Relaxed structures: Pnma BeAl2O4(010) on P63mc BeO(11-20)

1 cell of BeAl2O4(010) on 2 of BeO(11-20), with [001] along [0001]; the film is strained by −0.7% and −1.1% in the plane and +0.5% along its normal. The learned potential PET-MAD placed the film on the substrate, for up to three pairs of terminations. DFT then relaxed up to 6 Å on each side of the interface, with the rest of the substrate held and the rest of the film rigid, and the same atoms of each slab alone.

The interface (24 Al, 60 Be and 96 O atoms), relaxed in r2SCAN+rVV10:
180
Lattice="4.3662 0 0 0 9.3139 0 0 0 46.08" pbc="T T F"
O 2.756 0.756 6.699
O 0.573 3.904 6.7
O 2.756 5.413 6.699
O 0.573 8.561 6.7
Be 4.259 0.61 6.881
Be 2.075 4.052 6.881
Be 4.259 5.266 6.881
Be 2.075 8.709 6.881
O 0.538 1.551 7.995
Be 2.186 1.57 7.964
Be 0.002 3.09 7.963
O 2.72 3.109 7.995
O 0.538 6.208 7.995
Be 2.186 6.227 7.964
Be 0.002 7.746 7.963
O 2.72 7.766 7.995
O 2.716 0.781 9.353
Be 4.362 0.772 9.369
O 0.533 3.877 9.353
Be 2.179 3.886 9.369
O 2.716 5.438 9.353
Be 4.362 5.429 9.369
O 0.533 8.534 9.353
Be 2.179 8.543 9.369
O 0.533 1.552 10.691
Be 2.183 1.552 10.691
Be 0 3.105 10.691
O 2.716 3.105 10.691
O 0.533 6.209 10.691
Be 2.183 6.209 10.691
Be 0 7.762 10.691
O 2.716 7.762 10.691
Be 0 0.776 12.035
O 2.716 0.776 12.035
O 0.533 3.881 12.035
Be 2.183 3.881 12.035
Be 0 5.433 12.035
O 2.716 5.433 12.035
O 0.533 8.538 12.035
Be 2.183 8.538 12.035
O 0.533 1.552 13.379
Be 2.183 1.552 13.379
Be 0 3.105 13.379
O 2.716 3.105 13.379
O 0.533 6.209 13.379
Be 2.183 6.209 13.379
Be 0 7.762 13.379
O 2.716 7.762 13.379
Be 0 0.776 14.724
O 2.716 0.776 14.724
O 0.533 3.881 14.724
Be 2.183 3.881 14.724
Be 0 5.433 14.724
O 2.716 5.433 14.724
O 0.533 8.538 14.724
Be 2.183 8.538 14.724
O 0.533 1.552 16.068
Be 2.183 1.552 16.068
Be 0 3.105 16.068
O 2.716 3.105 16.068
O 0.533 6.209 16.068
Be 2.183 6.209 16.068
Be 0 7.762 16.068
O 2.716 7.762 16.068
Be 0.003 0.772 17.403
O 2.721 0.766 17.404
O 0.53 3.893 17.401
Be 2.179 3.886 17.405
O 2.71 5.437 17.413
Be 4.358 5.443 17.417
O 0.538 8.535 17.409
Be 2.187 8.528 17.421
Be 2.189 1.542 18.725
O 0.538 1.565 18.725
O 2.711 3.099 18.728
Be 4.359 3.119 18.718
Be 0.006 7.758 18.75
O 0.517 6.213 18.766
Be 2.167 6.206 18.766
O 2.728 7.755 18.765
O 2.742 0.74 20.107
Be 0.024 0.786 20.095
O 0.516 3.912 20.1
Be 2.171 3.885 20.116
O 2.665 5.419 20.105
Be 4.301 5.461 20.138
O 0.588 8.575 20.074
Be 2.239 8.494 20.165
Be 2.072 1.697 21.197
Be 4.243 2.931 21.162
O 0.572 1.588 21.349
O 2.752 3.042 21.335
O 0.459 6.289 21.448
Be 0.076 7.927 21.378
Be 2.035 6.114 21.458
O 2.799 7.654 21.469
O 2.514 5.418 22.857
Al 3.72 6.684 22.948
O 0.39 8.326 23.008
O 2.443 3.071 24.228
Be 1.267 7.631 24.194
O 0.271 1.502 24.29
Al 1.732 4.73 24.343
O 0.492 6.129 24.295
O 2.801 7.668 24.305
Al 3.847 9.251 24.425
Be 3.887 2.817 24.454
Al 1.537 2.123 25.487
O 0.41 3.694 25.453
O 0.534 8.284 25.578
O 2.658 0.603 25.71
Al 3.757 6.798 25.664
O 2.644 5.309 25.783
O 0.632 1.322 26.985
Be 3.444 1.313 26.994
O 2.691 2.779 26.973
Al 3.779 4.265 27.005
O 0.329 5.962 27.022
Be 1.869 5.969 27.045
O 2.634 7.449 27.029
Al 1.552 8.944 27.025
O 2.693 0.636 28.291
O 2.635 5.293 28.292
Al 1.572 2.158 28.377
Al 3.756 6.815 28.377
O 0.452 3.681 28.463
O 0.511 8.337 28.462
Al 3.73 0.037 29.749
O 2.504 2.999 29.75
Be 4.048 3.018 29.749
Al 1.599 4.694 29.749
O 0.517 6.189 29.75
Be 1.281 7.675 29.749
O 2.825 7.656 29.749
O 0.444 1.533 29.75
O 0.451 3.681 31.035
O 0.511 8.337 31.036
Al 1.573 2.159 31.122
Al 3.756 6.815 31.122
O 2.694 0.636 31.208
O 2.634 5.292 31.208
O 0.641 1.318 32.494
Be 3.464 1.298 32.495
O 2.7 2.785 32.495
Al 3.782 4.279 32.494
O 0.321 5.974 32.494
Be 1.866 5.955 32.495
O 2.629 7.441 32.494
Al 1.547 8.936 32.495
O 2.693 0.636 33.781
O 2.635 5.293 33.782
Al 1.572 2.158 33.867
Al 3.756 6.815 33.867
O 0.452 3.681 33.953
O 0.511 8.337 33.952
Al 3.733 0.019 35.214
O 0.445 1.522 35.205
O 2.514 3.015 35.214
Be 4.054 3.013 35.196
Be 1.262 7.654 35.248
Al 1.606 4.718 35.256
O 0.509 6.19 35.272
O 2.817 7.647 35.261
Al 1.573 2.173 36.545
O 0.466 3.66 36.462
O 0.479 8.355 36.534
O 2.698 0.687 36.644
O 2.603 5.29 36.802
Al 3.727 6.835 36.772
Be 1.726 6.151 37.829
Al 1.661 9.028 37.812
O 0.573 1.278 37.906
O 2.69 2.855 37.942
Be 3.407 1.349 38.031
Al 3.978 4.222 37.961
O 2.473 7.476 37.995
O 0.276 5.898 38.053
O 2.499 0.724 39.221
Al 1.497 2.226 39.174
O 0.416 3.516 39.412

The strained slab of Pnma BeAl2O4(010) alone (24 Al, 12 Be and 48 O atoms), relaxed in r2SCAN+rVV10:
84
Lattice="4.3662 0 0 0 9.3139 0 0 0 30.24" pbc="T T F"
O 2.592 5.468 6.827
O 0.319 8.248 7.015
Al 3.683 6.748 7.058
O 0.288 1.495 8.247
O 2.459 3.078 8.186
Be 1.224 7.623 8.204
Al 1.796 4.755 8.278
O 0.501 6.119 8.3
O 2.755 7.692 8.333
Be 3.909 2.823 8.407
Al 3.845 9.259 8.422
O 0.417 3.68 9.44
Al 1.544 2.139 9.465
O 0.513 8.286 9.594
O 2.661 0.616 9.704
Al 3.753 6.8 9.69
O 2.648 5.309 9.779
O 0.632 1.326 10.977
Be 3.444 1.32 10.989
O 2.689 2.782 10.967
Al 3.788 4.256 10.988
O 0.329 5.958 11.025
Be 1.868 5.959 11.044
O 2.628 7.45 11.033
Al 1.548 8.952 11.026
O 2.692 0.636 12.29
O 2.633 5.293 12.29
Al 1.57 2.158 12.376
Al 3.755 6.815 12.375
O 0.45 3.682 12.461
O 0.509 8.338 12.461
Al 3.728 0.037 13.748
O 0.442 1.533 13.748
O 2.502 2.999 13.748
Be 4.046 3.019 13.747
Al 1.597 4.694 13.748
O 0.516 6.189 13.748
Be 1.279 7.676 13.747
O 2.823 7.656 13.748
O 0.45 3.682 15.034
O 0.51 8.338 15.034
Al 1.571 2.159 15.12
Al 3.755 6.816 15.12
O 2.692 0.637 15.207
O 2.633 5.292 15.206
O 0.64 1.318 16.493
Be 3.462 1.299 16.493
O 2.699 2.785 16.493
Al 3.78 4.28 16.493
O 0.32 5.975 16.492
Be 1.864 5.956 16.493
O 2.627 7.441 16.492
Al 1.546 8.937 16.493
O 2.692 0.636 17.779
O 2.633 5.293 17.78
Al 1.57 2.158 17.865
Al 3.755 6.815 17.865
O 0.45 3.682 17.951
O 0.509 8.338 17.95
Al 3.731 0.019 19.212
O 0.443 1.523 19.204
O 2.513 3.016 19.212
Be 4.053 3.014 19.195
Be 1.261 7.654 19.246
Al 1.605 4.718 19.255
O 0.507 6.191 19.271
O 2.815 7.648 19.259
Al 1.571 2.174 20.543
O 0.464 3.661 20.46
O 0.477 8.355 20.533
O 2.696 0.688 20.642
O 2.602 5.29 20.8
Al 3.725 6.836 20.77
Be 1.724 6.152 21.827
Al 1.66 9.029 21.811
O 0.571 1.278 21.904
O 2.688 2.855 21.94
Be 3.406 1.349 22.03
Al 3.976 4.223 21.959
O 2.471 7.476 21.993
O 0.274 5.899 22.051
O 2.497 0.725 23.219
Al 1.495 2.226 23.172
O 0.414 3.516 23.41
